Relaxed structures: amorphous SiO2/HfO2 with an oxide layer of 50% Sc and 50% Tl

Each slab has the added oxide between SiO2 below and HfO2 above. Learned potentials melted, quenched and relaxed it. DFT then relaxed only its middle, for up to 12 steps.

A slab (Hf24O104Sc4Si24Tl4), relaxed in r2SCAN:
160
Lattice="10.5 0 0 0 10.5 0 0 0 29" pbc="T T F"
O 5.884 4.93 5.383
O 6.747 2.186 5.469
O 7.482 9.965 5.535
O 4.007 6.961 5.667
O 6.456 7.503 5.681
O 4.28 2.982 5.831
O 2.08 8.963 5.875
O 2.395 1.121 5.951
Si 5.82 3.424 6.038
O 1.711 3.65 6.035
O 1.597 6.34 6.004
Si 5.43 6.338 6.11
Si 7.099 0.85 6.335
Si 7.484 8.54 6.347
Si 2.645 7.499 6.356
O 8.898 7.745 6.393
Si 2.865 2.581 6.472
O 9.919 5.189 6.454
Si 1.023 4.974 6.646
Si 1.762 10.338 6.705
O 0.201 0.15 7.035
O 5.765 0.5 7.235
Si 9.241 6.435 7.283
O 8.332 1.097 7.355
O 6.34 3.605 7.579
O 5.428 6.012 7.725
O 7.07 8.876 7.895
O 7.943 5.783 7.975
O 2.886 7.628 7.961
O 3.097 2.569 8.071
O 2.472 10.2 8.149
Si 9.657 0.679 8.165
O 1.308 4.886 8.248
Si 6.574 5.019 8.362
O 10.321 6.966 8.405
Si 6.027 9.979 8.485
Si 3.154 8.936 8.883
O 10.076 2.051 8.96
O 4.735 9.194 9.013
O 9.484 9.968 9.239
Si 0.616 5.878 9.339
Si 3.191 2.943 9.624
O 6.682 0.229 9.752
O 3.79 4.432 9.87
O 6.396 4.883 9.943
O 1.724 2.825 10.271
O 10.107 5.128 10.344
O 1.612 6.635 10.326
O 4.151 1.909 10.444
Si 0.302 2.117 10.427
O 2.655 8.876 10.43
Si 4.991 4.968 10.847
Si 9.829 9.987 10.829
O 0.463 0.618 11.024
Si 1.575 7.947 11.25
O 0.062 8.601 11.316
O 4.86 6.437 11.411
Tl 7.711 6.918 11.352
Si 6.824 10.475 11.359
O 9.923 2.908 11.515
O 8.463 10.338 11.641
Si 10.315 4.458 11.843
O 6.194 9.096 11.832
Si 4.765 2.2 11.932
O 5.204 3.793 11.977
O 6.095 1.256 12.099
Sc 4.402 8.329 12.336
O 1.32 4.537 12.46
O 2.226 7.675 12.679
O 9.255 5.132 12.85
O 3.589 10.024 13.034
O 3.611 2.159 13.094
Hf 2.408 3.651 13.97
O 4.499 7.576 14.108
O 0.88 0.506 14.515
Tl 9.776 8.892 14.548
Hf 2.84 0.349 14.564
O 0.569 3.404 14.663
Sc 10.048 5.159 14.672
O 0.621 6.802 14.749
Hf 2.597 7.199 14.664
O 3.094 5.257 14.793
Tl 6.654 2.717 14.924
Tl 5.855 5.84 15.027
O 2.795 2.236 15.532
O 2.681 9.071 15.644
O 8.861 2.508 15.9
O 8.65 5.687 15.947
Hf 0.196 1.818 15.975
O 4.806 6.711 17.148
O 9.868 7.821 17.225
O 9.536 0.383 17.285
O 4.08 0.537 17.306
O 0.971 3.281 17.253
O 6.526 3.529 17.335
Si 8.825 6.508 17.285
O 1.58 0.595 17.421
O 6.936 0.34 17.539
O 3.568 4.333 17.625
O 2.323 7.078 17.587
O 7.481 7.422 17.595
Sc 7.978 2.12 17.747
Hf 2.878 2.31 17.688
Hf 2.91 9.396 17.653
Si 3.541 5.957 17.913
Hf 8.374 9.336 17.984
O 9.602 5.689 18.479
O 4.5 9.038 18.813
Hf 5.503 0.461 18.936
Sc 0.239 0.549 19.045
O 9.53 2.364 19.039
Hf 0.281 3.898 19.034
Hf 5.541 3.944 18.985
Hf 5.813 7.32 18.966
Hf 0.571 7.396 18.98
O 4.353 2.235 19.089
O 1.713 9.115 19.292
O 4.254 5.918 19.385
O 9.688 9.193 19.385
O 6.81 2.159 19.499
O 1.669 2.289 19.459
O 1.457 5.625 19.498
O 6.814 5.598 19.468
O 6.923 9.158 19.466
O 0.476 0.429 21.109
O 5.728 0.426 21.111
O 0.473 3.916 21.12
O 5.723 3.916 21.113
O 0.475 7.415 21.109
O 5.726 7.416 21.107
O 3.001 0.419 21.3
O 8.251 0.423 21.308
O 2.997 3.915 21.314
O 8.248 3.919 21.317
O 2.997 7.413 21.298
O 8.248 7.421 21.305
Hf 1.881 2.166 21.599
Hf 7.133 2.17 21.601
Hf 1.881 5.663 21.599
Hf 7.133 5.669 21.596
Hf 1.885 9.167 21.587
Hf 7.136 9.171 21.595
Hf 4.467 0.416 22.691
Hf 9.72 0.42 22.694
Hf 4.468 3.914 22.696
Hf 9.717 3.918 22.703
Hf 4.466 7.414 22.686
Hf 9.717 7.419 22.692
O 0.509 2.166 23.073
O 3.317 2.162 23.125
O 5.757 2.168 23.071
O 8.569 2.169 23.13
O 0.507 5.671 23.07
O 3.318 5.669 23.122
O 5.757 5.668 23.063
O 8.567 5.674 23.124
O 0.509 9.171 23.054
O 3.318 9.164 23.112
O 5.756 9.167 23.058
O 8.57 9.17 23.123

A slab (Hf24O104Sc4Si24Tl4), relaxed in r2SCAN:
160
Lattice="10.5 0 0 0 10.5 0 0 0 29" pbc="T T F"
O 0.84 8.941 5.221
O 9.098 7.178 5.463
O 5.346 7.885 5.54
O 3.725 9.862 5.484
O 8.989 4.465 5.726
O 6.382 10.398 5.675
O 1.665 0.791 5.788
O 8.192 1.866 5.881
O 4.191 5.452 5.917
O 6.791 5.821 5.941
Si 2.143 9.735 5.925
O 2.261 3.598 5.952
Si 9.937 8.491 6
Si 5.168 9.394 6.108
O 8.937 9.77 6.09
Si 8.383 5.905 6.21
Si 5.375 6.476 6.339
Si 7.77 0.373 6.389
Si 1.586 2.216 6.55
Si 9.028 3.075 6.577
Si 2.922 4.879 6.744
O 0.037 2.566 6.756
O 1.899 6.135 6.983
O 2.336 8.826 7.286
O 10.449 7.977 7.455
O 5.347 9.317 7.737
O 8.534 5.994 7.835
Si 1.474 7.513 7.763
O 2.355 1.893 7.936
O 5.153 6.781 7.936
O 7.542 0.557 7.984
O 8.458 3.424 8.075
O 3.437 4.273 8.175
Si 8.52 4.809 8.946
Si 5.214 8.133 8.851
Si 2.932 2.97 8.99
Si 8.359 1.214 9.197
O 1.361 6.74 9.235
O 1.511 3.794 9.41
O 9.855 0.77 9.455
O 3.873 8.533 9.695
O 7.142 4.765 9.752
O 9.827 5.024 9.831
Si 0.966 5.231 9.916
O 6.393 8.074 9.979
O 3.926 2.437 10.07
O 1.436 9.525 10.218
O 7.394 1.722 10.311
Si 0.541 0.342 10.668
Si 2.815 8.89 10.892
O 1.491 1.529 11.053
Si 6.621 5.003 11.279
O 5.057 5.239 11.432
O 1.413 5.368 11.432
Si 6.856 7.875 11.542
O 7.456 6.366 11.738
O 2.686 7.615 11.825
O 10.062 10.369 11.85
Sc 3.334 1.852 11.857
Si 6.898 2.054 11.872
O 7.896 9.056 11.905
O 3.3 10.103 11.966
O 7.17 3.664 12.093
O 5.402 1.71 12.233
Sc 3.253 5.704 12.236
O 5.682 7.987 12.63
Tl 0.148 7.088 12.656
Si 8.73 10.197 12.735
O 7.929 1.14 12.753
O 2.967 3.615 12.899
Si 2.997 10.02 13.629
O 0.358 3.095 13.752
O 1.591 9.335 13.94
Si 1.702 3.843 13.958
O 4.137 6.403 14.025
O 3.1 1.063 14.12
O 1.69 5.504 14.075
Si 4.998 7.784 14.073
O 9.102 9.832 14.243
O 4.196 9.173 14.308
Tl 5.248 3.17 14.441
Tl 9.217 2.299 15.115
Sc 0.233 9.411 15.322
O 5.874 7.773 15.446
O 2.378 3.601 15.469
Tl 8.034 6.362 15.494
Hf 2.927 5.806 15.728
O 0.647 0.662 16.226
Sc 2.694 1.686 16.192
O 2.975 7.68 16.207
O 10.266 7.667 16.227
O 4.599 5.134 16.467
Hf 4.596 8.517 16.933
O 3.873 10.358 16.94
O 4.364 2.434 17.205
O 7.02 5.595 17.711
O 1.853 5.755 17.698
O 1.659 2.35 17.843
Hf 5.56 4.156 17.885
O 6.249 9.547 17.892
O 6.734 2.377 17.972
Hf 0.268 7.432 18.087
O 1.117 9.328 18.053
Hf 5.217 0.855 18.217
Hf 0.324 0.816 18.267
Hf 0.749 4.052 18.342
O 9.808 5.548 18.553
O 9.772 2.713 18.715
O 8.935 0.323 18.83
O 3.849 7.83 18.776
O 9.01 7.939 18.898
O 4.444 4.776 19.326
Hf 7.963 6.011 19.386
Hf 7.609 9.334 19.41
Hf 7.992 2.237 19.495
Hf 2.982 6.023 19.545
Hf 2.608 9.453 19.542
O 4.011 0.313 19.596
O 7.155 4.125 19.893
O 1.51 7.553 19.95
O 1.286 0.471 19.981
O 6.675 0.67 19.968
O 1.594 4.425 19.984
O 6.742 7.565 19.988
O 2.713 2.38 21.627
O 7.962 2.391 21.618
O 2.715 5.886 21.625
O 7.965 5.877 21.618
O 2.711 9.382 21.626
O 7.96 9.379 21.617
O 0.188 2.385 21.812
O 5.435 2.384 21.813
O 0.19 5.885 21.817
O 5.438 5.883 21.811
O 0.185 9.384 21.812
O 5.434 9.384 21.814
Hf 1.305 0.634 22.108
Hf 6.551 0.634 22.101
Hf 1.307 4.134 22.109
Hf 6.559 4.134 22.104
Hf 1.307 7.635 22.11
Hf 6.554 7.634 22.1
Hf 3.973 2.382 23.208
Hf 9.22 2.383 23.202
Hf 3.975 5.882 23.206
Hf 9.22 5.881 23.204
Hf 3.97 9.382 23.209
Hf 9.218 9.382 23.201
O 2.679 0.632 23.58
O 5.121 0.633 23.633
O 7.928 0.635 23.566
O 10.368 0.633 23.63
O 2.684 4.135 23.578
O 5.126 4.133 23.631
O 7.931 4.136 23.579
O 10.373 4.132 23.632
O 2.681 7.635 23.582
O 5.124 7.632 23.63
O 7.929 7.631 23.57
O 10.37 7.635 23.634

A slab (Hf24O104Sc4Si24Tl4), relaxed in r2SCAN:
160
Lattice="10.5 0 0 0 10.5 0 0 0 29" pbc="T T F"
O 9.739 0.756 5.237
O 1.187 9.284 5.367
O 8.251 6.157 5.649
O 9.006 8.667 5.565
O 8.738 3.546 5.664
Si 10.173 9.781 5.823
O 2.245 6.961 6.024
O 3.973 8.956 5.966
O 6.047 0.08 6.082
Si 9.345 2.083 6.148
O 5.645 2.652 6.174
O 3.972 4.904 6.173
O 6.487 8.022 6.235
Si 2.411 8.58 6.239
Si 8.047 7.609 6.362
Si 8.325 4.835 6.586
Si 5.438 9.182 6.642
O 3.032 2.526 6.692
O 0.265 2.458 6.814
Si 4.377 3.445 6.805
Si 6.451 1.424 6.886
O 8.058 1.578 7.008
Si 2.793 5.747 6.952
Si 1.647 2.975 7.446
O 1.712 4.614 7.424
O 6.914 4.845 7.433
O 10.213 9.863 7.444
O 9.506 5.06 7.698
O 2.159 9.079 7.775
O 8.411 7.379 7.971
O 3.34 6.514 8.265
O 5.422 9.258 8.285
O 5.941 1.275 8.419
O 4.755 3.789 8.366
O 0.404 7.352 8.368
Si 0.667 8.96 8.388
Si 9.608 6.411 8.597
Si 6.05 4.673 8.814
Si 4.642 7.458 8.835
O 1.731 2.239 8.876
O 5.734 6.292 9.023
O 0.644 9.57 9.878
Si 5.535 1.183 9.982
O 6.754 4.251 10.136
O 4.051 1.834 10.212
O 9.465 6.012 10.195
Si 2.482 2.216 10.302
O 4.159 7.902 10.283
O 5.387 10.212 10.604
O 6.83 1.809 10.761
O 2.454 3.707 10.981
O 1.498 1.291 11.177
Si 4.296 9.209 11.216
Si 7.256 3.269 11.337
Si 1.268 10.164 11.285
O 8.844 3.676 11.403
O 2.811 9.707 11.4
Si 9.409 5.203 11.661
O 0.523 5.06 12.146
Tl 8.467 10.188 12.128
Si 2.016 4.515 12.273
Tl 5.566 6.066 12.252
O 0.423 9.735 12.543
O 6.43 3.582 12.654
O 4.85 8.754 12.656
O 8.608 5.888 12.875
O 3.095 5.165 13.189
O 5.304 0.829 13.331
O 8.32 1.646 13.79
Si 5.435 9.802 13.766
Tl 0.834 7.635 13.928
O 6.96 9.306 14.144
Tl 2.382 2.208 14.231
Sc 6.334 2.33 14.231
O 5.772 5.648 14.718
O 10.393 3.318 14.839
Sc 7.781 5.608 14.865
Si 8.992 2.454 15.009
O 4.699 9.47 15.181
O 7.829 3.591 15.264
O 4.706 3.133 15.437
Hf 3.978 5.216 15.463
O 3.174 7.034 15.506
O 2.009 4.527 15.579
O 9.886 5.761 15.737
Si 0.436 4.497 15.859
O 6.338 0.891 16.064
Hf 6.691 9.18 16.133
O 9.377 1.459 16.223
O 2.801 1.299 16.298
O 7.376 7.205 16.26
Sc 3.465 8.575 16.527
Hf 4.866 1.759 16.936
O 5.299 8.301 17.384
O 0.268 4.251 17.478
O 4.524 5.325 17.528
O 7.967 9.728 17.617
O 7.603 4.857 17.718
O 0.743 9.997 17.725
Sc 9.415 5.961 17.866
O 4.131 0.098 17.967
Hf 9.413 0.692 18.011
Hf 6.291 6.473 18.037
Hf 2.186 0.925 18.157
O 5.595 2.823 18.519
O 2.793 8.177 18.469
O 2.84 2.784 18.675
O 0.265 7.076 18.703
O 8.076 7.142 18.834
O 0.464 1.839 18.891
O 8.232 1.905 18.948
Hf 4.189 4.188 19.227
Hf 7.527 3.648 19.295
Hf 0.839 3.749 19.344
Hf 0.938 8.725 19.312
Hf 4.391 9.105 19.384
Hf 7.608 8.93 19.491
O 9.469 4.625 19.739
O 5.81 7.664 19.658
O 9.504 9.846 19.792
O 2.408 4.984 19.883
O 5.984 5.027 19.852
O 2.481 10.245 19.905
O 6.058 10.226 19.889
O 0.715 3.725 21.509
O 4.24 3.726 21.512
O 7.728 3.724 21.515
O 0.73 8.976 21.507
O 4.25 8.978 21.505
O 7.74 8.975 21.51
O 0.731 1.004 21.7
O 4.236 1.005 21.698
O 7.734 1.005 21.707
O 0.733 6.251 21.707
O 4.238 6.253 21.708
O 7.734 6.254 21.713
Hf 2.483 5.145 21.992
Hf 5.986 5.14 22.001
Hf 9.48 5.139 21.998
Hf 2.484 10.395 21.985
Hf 5.986 10.39 21.988
Hf 9.482 10.39 21.991
Hf 0.727 2.477 23.092
Hf 4.232 2.476 23.093
Hf 7.73 2.477 23.1
Hf 0.736 7.729 23.093
Hf 4.241 7.731 23.092
Hf 7.739 7.731 23.099
O 2.481 1.336 23.51
O 5.978 1.33 23.516
O 9.483 1.331 23.518
O 2.475 3.775 23.459
O 5.98 3.773 23.477
O 9.474 3.774 23.476
O 2.487 6.589 23.516
O 5.985 6.585 23.524
O 9.489 6.583 23.522
O 2.491 9.029 23.456
O 5.991 9.027 23.468
O 9.487 9.026 23.47

A slab (Hf24O104Sc4Si24Tl4), relaxed in r2SCAN:
160
Lattice="10.5 0 0 0 10.5 0 0 0 29" pbc="T T F"
O 0.157 7.94 5.43
O 8.508 2.124 5.462
O 2.84 7.321 5.512
O 8 7.351 5.473
O 0.565 1.267 5.617
O 2.162 9.77 5.626
O 5.884 2.443 5.702
O 5.411 6.386 5.677
O 3.276 1.653 5.833
O 7.429 4.682 5.83
O 9.048 9.944 5.828
Si 1.643 8.293 6.009
Si 9.534 1 6.095
Si 7.337 3.072 6.136
Si 6.974 6.236 6.149
Si 9.2 8.319 6.079
Si 1.981 0.748 6.242
Si 3.934 6.487 6.372
O 3.195 5.057 6.597
Si 4.66 1.943 6.651
O 4.979 0.571 7.467
O 1.437 8.235 7.606
O 9.583 1.3 7.699
O 7.467 2.858 7.744
O 4.41 3.12 7.741
O 7.012 6.582 7.75
O 9.196 7.953 7.682
O 4.149 7.168 7.813
O 1.915 0.639 7.887
Si 3.121 4.091 7.885
O 1.792 3.168 8.017
O 7.395 0.229 8.314
Si 8.22 1.629 8.502
Si 5.835 0.018 8.72
Si 8.152 7.243 8.71
Si 1.863 1.843 8.979
Si 1.404 7.774 9.137
O 5.34 9.096 9.15
O 0.908 6.179 9.155
Si 4.341 7.876 9.211
O 3.303 4.88 9.299
O 8.837 5.863 9.339
O 2.864 8.307 9.639
O 0.557 1.599 9.926
O 7.727 8.17 9.903
O 5.812 1.07 9.983
O 8.469 2.067 10.009
O 3.044 1.788 10.117
Si 10.199 5.503 10.076
O 4.808 6.816 10.325
O 10.288 3.931 10.43
O 0.658 8.261 10.521
Si 9.893 2.391 10.69
Si 3.73 5.637 10.66
O 2.433 6.237 11.451
Si 5.936 1.149 11.58
O 4.61 4.716 11.601
O 10.306 6.129 11.594
Si 3.135 1.368 11.714
Si 1.075 7.15 11.713
O 4.503 0.498 12.031
Tl 7.507 7.579 12.034
O 7.254 0.406 12.19
O 1.863 0.592 12.234
O 9.571 1.914 12.229
O 5.976 2.637 12.253
O 3.358 2.722 12.641
Si 4.745 3.6 12.732
Si 8.611 0.819 13.028
O 1.178 7.867 13.103
Sc 0.953 9.806 13.326
O 9.43 9.957 13.367
O 4.952 4.356 14.134
O 8.254 1.363 14.523
O 2.766 9.521 14.5
Tl 9.354 3.766 14.746
Tl 2.39 4.793 14.869
O 0.679 0.626 15.081
Tl 5.84 10.417 15.113
Si 2.522 8.374 15.637
Hf 2.524 0.69 15.687
O 3.629 2.274 15.733
Sc 9.255 10.412 15.684
Sc 5.908 5.057 15.754
O 3.759 7.362 15.757
O 0.974 7.998 15.83
O 7.722 9.094 15.854
O 7.368 3.903 16.002
O 2.802 9.438 17.018
O 6 6.683 17.21
O 9.366 1.37 17.298
O 5.125 4.28 17.371
O 9.19 6.722 17.445
O 5.822 1.633 17.537
O 9.544 9.297 17.528
O 2.108 1.327 17.557
O 2.151 3.931 17.564
O 9.482 3.907 17.619
Hf 7.584 8.072 17.617
Sc 7.676 2.661 17.651
O 5.729 9.233 17.669
Hf 3.998 2.631 17.763
Hf 0.413 7.721 17.819
Hf 4.235 7.777 17.815
O 2.311 6.916 17.853
Hf 0.517 2.655 18.05
Hf 9.157 5.309 19.044
Hf 9.298 0.072 19.089
Hf 5.865 0.185 19.058
Hf 2.313 5.289 19.105
Hf 5.844 5.251 19.069
Hf 2.332 10.416 19.117
O 4.011 1.114 19.226
O 7.637 1.182 19.239
O 0.432 6.277 19.285
O 4.206 6.38 19.282
O 7.47 6.446 19.268
O 0.518 1.134 19.421
O 7.455 3.87 19.371
O 0.719 9.041 19.426
O 7.644 9.146 19.413
O 3.984 3.827 19.541
O 3.879 9.047 19.49
O 0.612 3.827 19.619
O 2.296 4.976 21.179
O 5.793 4.983 21.176
O 9.295 4.977 21.174
O 2.297 10.225 21.178
O 5.794 10.232 21.174
O 9.291 10.228 21.175
O 2.294 2.448 21.37
O 5.794 2.455 21.368
O 9.295 2.451 21.37
O 2.294 7.697 21.372
O 5.794 7.705 21.375
O 9.294 7.7 21.365
Hf 0.545 3.564 21.66
Hf 4.043 3.568 21.66
Hf 7.545 3.569 21.657
Hf 0.545 8.814 21.657
Hf 4.043 8.817 21.662
Hf 7.545 8.819 21.658
Hf 2.294 0.978 22.762
Hf 5.794 0.982 22.758
Hf 9.293 0.979 22.76
Hf 2.293 6.228 22.763
Hf 5.793 6.231 22.763
Hf 9.294 6.23 22.757
O 0.544 4.934 23.131
O 4.045 4.936 23.134
O 7.544 4.937 23.131
O 0.542 10.184 23.128
O 4.045 10.186 23.135
O 7.544 10.187 23.133
O 0.544 2.126 23.189
O 4.043 2.128 23.186
O 7.543 2.129 23.183
O 0.541 7.377 23.186
O 4.042 7.377 23.19
O 7.547 7.379 23.185

A slab (Hf24O104Sc4Si24Tl4), relaxed in r2SCAN:
160
Lattice="10.5 0 0 0 10.5 0 0 0 29" pbc="T T F"
O 2.934 7.616 5.12
O 2.021 5.082 5.273
O 2.283 10.496 5.488
O 10.009 3.853 5.639
O 4.697 5.555 5.678
Si 3.159 6.142 5.804
O 1.854 2.555 5.893
O 7.084 4.106 5.894
Si 2.674 8.983 6.002
Si 1.091 3.98 6.072
O 6.705 0.15 6.252
O 9.384 10.019 6.449
Si 2.622 1.268 6.472
O 4.266 1.364 6.459
Si 8.585 3.684 6.485
Si 6.032 5.204 6.568
O 4.204 9.258 6.579
O 8.49 2.088 6.829
O 6.965 6.523 6.821
O 1.292 8.655 6.833
Si 5.177 0.056 6.859
Si 8.154 0.487 6.98
O 9.471 7.399 7.052
Si 10.236 8.835 7.244
O 2.877 6.383 7.391
O 1.141 4.42 7.638
O 8.774 4.814 7.665
Si 8.352 6.4 7.684
O 2.164 1.002 8.031
O 5.543 4.683 8.042
O 5.476 10.496 8.422
Si 2.068 5.465 8.454
O 8.065 0.122 8.558
O 10.206 9.215 8.825
O 1.202 6.695 9.202
O 3.072 4.526 9.258
O 8.115 6.778 9.268
Si 2.4 0.363 9.502
Si 4.68 4.721 9.486
O 2.212 9.244 9.48
Si 0.919 8.277 9.686
Si 5.249 10.345 9.961
O 4.735 6.197 10.146
O 5.223 8.753 10.103
Si 8.047 0.038 10.157
O 3.858 0.627 10.192
O 1.38 1.131 10.477
Tl 10.149 4.144 10.493
O 6.551 0.508 10.64
O 4.967 3.535 10.576
O 8.251 9.019 10.701
O 9.114 1.056 10.783
Si 8.033 7.423 10.776
Si 5.104 7.475 11.06
O 0.614 8.148 11.265
O 6.626 7.127 11.549
O 9.11 6.694 11.758
Si 1.733 1.222 12.069
Si 4.356 3.189 12.097
O 2.769 2.528 12.225
O 4.026 7.96 12.177
Si 9.156 1.705 12.297
O 0.97 5.601 12.258
O 8.967 3.272 12.357
Si 0.154 6.984 12.361
O 2.567 10.392 12.444
O 0.255 1.351 12.783
O 5.469 2.247 12.826
O 5.236 10.175 12.808
O 4.104 4.56 12.871
O 7.861 0.928 13
Si 3.778 9.418 12.975
Si 6.226 0.895 13.367
Sc 2.222 4.62 13.549
Tl 7.468 5.019 13.86
O 0.11 7.507 13.882
Tl 8.376 8.846 14.263
O 3.27 9.015 14.41
O 6.309 0.682 14.944
O 2.252 6.059 15.005
O 5.759 6.873 14.96
O 1.961 3.472 15.116
Sc 3.873 7.403 15.321
Hf 0.59 7.066 15.942
Tl 1.391 0.311 16.015
O 9.484 5.842 16.087
O 4.388 4.865 16.488
O 4.968 8.928 16.487
O 10.284 8.701 16.568
Hf 2.464 4.528 16.652
Sc 6.45 7.321 16.694
O 7.604 8.922 16.706
Hf 6.189 0.044 16.846
O 2.598 7.746 16.974
O 5.224 1.88 17.079
Hf 5.907 3.809 17.278
O 7.932 3.303 17.475
O 6.977 5.57 17.643
O 1.008 5.819 17.725
O 7.798 0.548 17.919
Hf 9.111 5.124 17.914
O 2.548 3.105 18.027
Hf 3.822 8.735 18.243
Hf 9.031 9.128 18.216
O 10.226 0.399 18.28
O 10.298 3.429 18.266
O 2.623 10.448 18.355
O 5.445 7.45 18.536
O 8.686 7.066 18.629
Sc 4.021 1.603 18.712
Hf 8.914 1.98 18.735
O 5.259 10.234 18.802
O 5.266 3.713 19.061
O 0.427 8.617 19.409
Hf 6.832 6.562 19.638
Hf 1.341 3.555 19.653
Hf 1.072 0.044 19.786
Hf 1.279 6.76 19.752
O 2.638 5.184 19.913
O 7.833 4.714 20.035
O 7.902 9.276 19.995
O 2.441 1.771 20.09
O 3.17 8.191 20.057
O 10.471 5.25 20.158
O 10.367 1.803 20.326
O 5.176 1.626 20.462
O 7.678 2.02 20.522
Hf 6.16 3.594 20.83
Hf 6.273 10.3 20.801
O 5.432 5.651 20.955
O 7.811 6.952 21.381
O 5.747 8.428 21.565
O 2.22 10.237 21.563
O 1.855 3.592 21.689
O 2.074 6.852 21.703
O 10.231 10.212 21.687
Hf 3.432 1.6 21.825
Hf 9.07 5.28 21.943
O 10.117 7.07 21.941
Hf 9.037 1.457 21.977
O 4.48 3.419 21.978
Hf 3.374 5.213 22.003
Hf 3.663 8.637 22.012
O 4.658 0.061 22.25
O 9.726 3.376 22.182
Hf 8.733 8.58 22.348
O 7.73 10.373 22.346
O 7.161 4.793 22.723
Hf 6.288 6.657 22.802
O 4.293 6.803 23.063
Hf 1.038 10.31 23.276
Hf 0.863 3.425 23.383
Hf 0.977 6.963 23.402
O 2.251 1.642 23.488
O 2.332 8.688 23.642
O 10.246 1.46 23.67
O 2.243 5.067 23.711
O 10.267 5.251 23.723
O 7.563 7.783 23.753
O 10.305 8.72 23.827

A slab (Hf24O104Sc4Si24Tl4), relaxed in r2SCAN:
160
Lattice="10.5 0 0 0 10.5 0 0 0 29" pbc="T T F"
O 0.076 7.246 5.243
O 2.615 6.814 5.418
O 3.907 4.44 5.823
O 7.717 6.801 5.772
O 5.443 2.107 5.909
O 1.752 9.341 5.884
O 6.523 4.466 5.96
Si 1.427 7.761 5.994
O 3.986 0.092 6.069
O 5.176 6.732 6.061
Si 9.23 7.217 6.172
Si 3.738 6.014 6.251
O 6.92 10.473 6.255
Si 5.208 3.607 6.386
O 9.103 8.836 6.357
Si 6.545 5.991 6.528
Si 5.449 0.635 6.589
Si 2.524 10.424 6.816
O 1.488 1.186 7.042
Si 8.323 10.082 7.025
O 9.348 0.839 7.227
O 9.539 5.99 7.216
O 10.342 3.313 7.256
O 1.266 7.563 7.611
Si 0.108 1.765 7.737
O 3.376 6.123 7.836
O 5.057 3.62 8.003
Si 10.142 4.735 8.037
O 5.37 0.556 8.208
O 6.45 5.825 8.178
O 2.964 9.984 8.335
O 7.96 9.428 8.452
O 1.083 5.178 8.647
Si 2.001 6.512 8.607
Si 5.653 4.68 9.066
Si 4.172 0.146 9.214
O 0.412 1.952 9.265
O 9.193 4.507 9.303
O 6.77 3.654 9.719
O 3.384 1.462 9.858
O 2.281 7.249 9.989
Si 8.433 9.466 10.084
O 4.625 5.1 10.254
O 9.724 10.464 10.341
Si 8.23 3.82 10.367
O 4.577 9.765 10.499
Si 10.229 1.459 10.618
O 9.023 8.017 10.736
O 8.951 2.439 10.909
O 7.209 9.911 10.965
Si 2.656 1.8 11.275
O 1.038 1.603 11.577
O 3.033 3.338 11.596
O 7.916 4.798 11.582
Si 2.256 7.333 11.6
Si 3.883 4.71 11.673
Tl 6.367 7.75 11.764
O 2.835 5.887 12.077
O 0.799 7.749 12.11
Si 4.098 9.821 12.081
Tl 6.615 1.44 12.241
O 3.205 8.482 12.204
O 3.284 0.711 12.306
Si 9.674 7.767 12.262
O 4.984 4.535 12.84
O 9.465 6.263 12.904
Si 8.409 5.051 13.097
O 5.267 9.783 13.167
O 9.088 8.851 13.279
O 8.825 3.652 13.732
O 7.151 5.674 13.916
Si 5.664 5.097 14.212
Tl 1.49 10.209 14.524
O 7.304 0.912 14.836
Tl 1.368 5.168 14.82
O 4.835 6.279 14.852
O 9.898 0.839 15.055
O 4.364 1.561 15.122
Sc 8.649 9.683 15.076
Sc 5.5 10.426 15.136
O 5.913 3.807 15.229
Hf 8.784 2.361 15.31
Si 4.626 2.932 15.847
O 4.015 9.05 15.86
O 6.769 8.979 15.91
O 10.248 3.624 15.995
O 3.37 3.925 16.003
O 10.154 8.8 16.082
Sc 5.428 7.497 16.254
O 8.152 2.475 17.309
O 5.099 2.764 17.444
O 1.624 0.248 17.569
O 5.208 0.154 17.665
O 1.513 5.415 17.691
O 6.989 7.097 17.666
Hf 3.385 9.602 17.665
O 8.568 5.051 17.815
O 5.121 5.271 17.786
O 1.661 2.926 17.887
Hf 10.399 4.021 17.892
Hf 0.053 9.375 17.872
O 8.596 10.22 17.857
Hf 6.834 4.011 18.001
Hf 3.262 4.186 18.056
O 4.669 8.125 18.205
Sc 6.787 9.229 18.18
O 1.921 8.283 18.265
O 10.05 7.751 18.966
Hf 8.513 1.311 19.158
Hf 5.1 1.445 19.248
Hf 1.588 1.481 19.249
Hf 8.411 6.609 19.196
O 10.146 2.533 19.255
Hf 1.381 6.648 19.263
Hf 5.354 6.651 19.307
O 6.812 2.631 19.442
O 3.489 2.728 19.498
O 3.352 0.126 19.623
O 3.296 5.673 19.628
O 6.788 0.132 19.739
O 10.425 0.096 19.687
O 6.845 5.219 19.734
O 10.322 5.337 19.718
O 6.918 7.923 19.858
O 8.583 1.248 21.377
O 1.586 1.253 21.38
O 5.077 1.253 21.379
O 1.589 6.5 21.361
O 5.072 6.501 21.362
O 8.583 6.495 21.359
O 1.585 3.971 21.573
O 5.085 3.972 21.573
O 8.584 3.966 21.563
O 1.587 9.225 21.563
O 5.083 9.226 21.563
O 8.585 9.221 21.556
Hf 6.835 5.083 21.846
Hf 10.335 5.082 21.846
Hf 3.334 5.088 21.851
Hf 3.335 10.344 21.86
Hf 6.835 10.339 21.855
Hf 10.336 10.338 21.856
Hf 1.586 7.748 22.947
Hf 8.585 7.747 22.942
Hf 5.083 7.75 22.948
Hf 1.584 2.501 22.967
Hf 5.084 2.502 22.966
Hf 8.584 2.499 22.963
O 3.333 1.206 23.342
O 6.835 1.203 23.333
O 10.334 1.201 23.335
O 3.333 6.456 23.326
O 6.833 6.454 23.313
O 10.336 6.451 23.314
O 6.838 3.648 23.385
O 10.331 3.646 23.384
O 3.334 3.651 23.386
O 3.335 8.898 23.379
O 6.837 8.894 23.374
O 10.333 8.892 23.372
